Relaxed structures: Fm-3m SrF2(110) on Pnma LaInO3(100)

2 cells of SrF2(110) on 1 of LaInO3(100), with [001] along [001]; the film is strained by +0.8% and −0.9% in the plane and +0.1% along its normal. The learned potential PET-MAD placed the film on the substrate, for up to three pairs of terminations. DFT then relaxed up to 6 Å on each side of the interface, with the rest of the substrate held and the rest of the film rigid, and the same atoms of each slab alone.

The interface (36 F, 14 In, 14 La, 42 O and 18 Sr atoms), relaxed in r2SCAN+rVV10:
124
Lattice="5.7234 0 0 0 8.2268 0 0 0 51.84" pbc="T T F"
O 3.78 0.142 6.804
O 3.778 3.973 6.802
O 0.653 2.057 7.396
La 3.011 6.172 7.463
In 5.638 0.11 7.745
In 5.637 4.004 7.744
O 5.314 6.168 7.837
La 2.931 2.059 7.868
O 1.694 4.598 8.81
O 1.693 7.744 8.811
O 4.659 0.428 9.598
O 4.656 3.676 9.594
O 2.215 2.056 10.33
La 0.122 6.171 10.29
In 2.838 0.021 10.629
In 2.838 4.093 10.63
O 3.464 6.17 10.8
La 5.637 2.055 11.005
O 1.121 4.61 11.83
O 1.121 7.731 11.83
O 3.982 0.496 12.442
O 3.982 3.617 12.442
La 2.772 6.17 13.303
O 0.654 2.057 13.351
In 0 0 13.621
In 0 4.113 13.621
La 2.951 2.057 13.939
O 5.069 6.17 13.892
O 1.741 4.61 14.8
O 1.741 7.731 14.8
O 4.603 0.496 15.412
O 4.603 3.617 15.412
O 2.208 2.057 16.321
La 0.089 6.17 16.273
In 2.862 0 16.591
In 2.862 4.113 16.591
La 5.634 2.057 16.91
O 3.516 6.17 16.862
O 1.121 4.61 17.77
O 1.121 7.731 17.77
O 3.982 0.496 18.383
O 3.982 3.617 18.383
La 2.772 6.17 19.244
O 0.654 2.057 19.291
In 0 0 19.562
In 0 4.113 19.562
O 5.069 6.17 19.832
La 2.951 2.057 19.88
O 1.741 4.61 20.741
O 1.741 7.731 20.741
O 4.58 0.49 21.348
O 4.581 3.624 21.349
La 0.067 6.17 22.175
O 2.243 2.057 22.324
In 2.867 4.128 22.556
In 2.867 8.212 22.556
La 5.626 2.055 22.847
O 3.483 6.17 22.871
O 1.041 4.532 23.576
O 1.037 7.813 23.572
O 3.954 0.475 24.414
O 3.953 3.64 24.415
O 0.434 2.056 25.285
La 2.798 6.167 25.33
In 0.036 4.199 25.388
In 0.036 8.139 25.387
O 5.065 6.17 25.693
La 2.749 2.055 25.852
O 1.839 4.291 26.426
O 1.839 8.045 26.424
F 3.111 2.054 28.253
F 3.064 6.168 28.708
F 0.348 2.054 28.782
Sr 1.619 8.149 28.85
Sr 1.619 4.186 28.851
F 0.277 6.167 28.872
Sr 4.547 2.055 30.711
Sr 4.488 6.168 30.73
F 0.178 0.001 30.832
F 3.088 0.059 30.758
F 0.179 4.108 30.833
F 3.088 4.051 30.758
Sr 1.646 0.003 32.822
F 0.22 2.055 32.797
F 3.085 2.055 32.794
Sr 1.646 4.107 32.822
F 0.219 6.168 32.812
F 3.062 6.168 32.788
F 0.212 -0.001 34.842
Sr 4.509 2.055 34.842
F 0.212 4.113 34.842
F 3.081 4.111 34.842
Sr 4.509 6.168 34.842
F 3.081 8.224 34.842
F 0.22 2.054 36.886
F 3.074 2.056 36.885
Sr 1.647 4.112 36.886
F 0.22 6.168 36.886
F 3.074 6.169 36.885
Sr 1.647 8.225 36.886
F 0.212 -0.001 38.929
Sr 4.509 2.055 38.929
F 0.212 4.113 38.929
F 3.081 4.111 38.929
Sr 4.509 6.168 38.929
F 3.081 8.224 38.929
Sr 1.648 -0.001 40.951
F 0.218 2.054 40.986
F 3.08 2.054 40.986
Sr 1.648 4.113 40.951
F 0.218 6.167 40.986
F 3.08 6.167 40.986
F 0.208 4.11 42.99
F 3.084 4.109 42.99
F 0.208 8.223 42.99
F 3.084 8.222 42.99
Sr 4.508 2.052 43.073
Sr 4.508 6.166 43.073
Sr 1.646 4.107 44.902
Sr 1.646 8.221 44.902
F 0.305 2.051 45.03
F 2.992 2.051 45.03
F 0.305 6.164 45.03
F 2.992 6.165 45.03

The strained slab of Fm-3m SrF2(110) alone (36 F and 18 Sr atoms), relaxed in r2SCAN+rVV10:
54
Lattice="5.7234 0 0 0 8.2268 0 0 0 30.24" pbc="T T F"
F 0.299 2.052 6.977
F 2.987 2.053 6.975
F 0.299 6.165 6.977
F 2.987 6.166 6.977
Sr 1.642 4.109 7.106
Sr 1.641 8.222 7.106
Sr 4.504 2.053 8.93
Sr 4.504 6.166 8.931
F 0.203 4.111 9.016
F 3.081 4.11 9.016
F 0.204 8.224 9.017
F 3.081 8.224 9.016
F 0.211 2.055 11.023
F 3.072 2.055 11.024
F 0.212 6.168 11.023
F 3.072 6.169 11.023
Sr 1.643 0 11.056
Sr 1.642 4.113 11.056
F 0.207 0 13.077
Sr 4.504 2.056 13.078
F 0.207 4.114 13.077
F 3.076 4.112 13.077
Sr 4.504 6.17 13.078
F 3.076 8.226 13.077
Sr 1.642 0 15.121
F 0.215 2.055 15.121
F 3.069 2.057 15.121
Sr 1.642 4.113 15.121
F 0.215 6.169 15.121
F 3.069 6.171 15.121
F 0.207 0 17.165
Sr 4.504 2.056 17.165
F 0.207 4.114 17.165
F 3.076 4.112 17.165
Sr 4.504 6.17 17.165
F 3.076 8.226 17.165
Sr 1.643 0.001 19.187
F 0.213 2.055 19.221
F 3.075 2.055 19.221
Sr 1.643 4.114 19.187
F 0.213 6.169 19.221
F 3.075 6.168 19.221
F 0.203 4.111 21.226
F 3.079 4.11 21.225
F 0.203 8.224 21.226
F 3.079 8.223 21.225
Sr 4.503 2.054 21.309
Sr 4.503 6.167 21.309
Sr 1.641 4.109 23.137
Sr 1.641 8.222 23.137
F 0.3 2.052 23.265
F 2.987 2.053 23.265
F 0.3 6.165 23.265
F 2.987 6.166 23.265
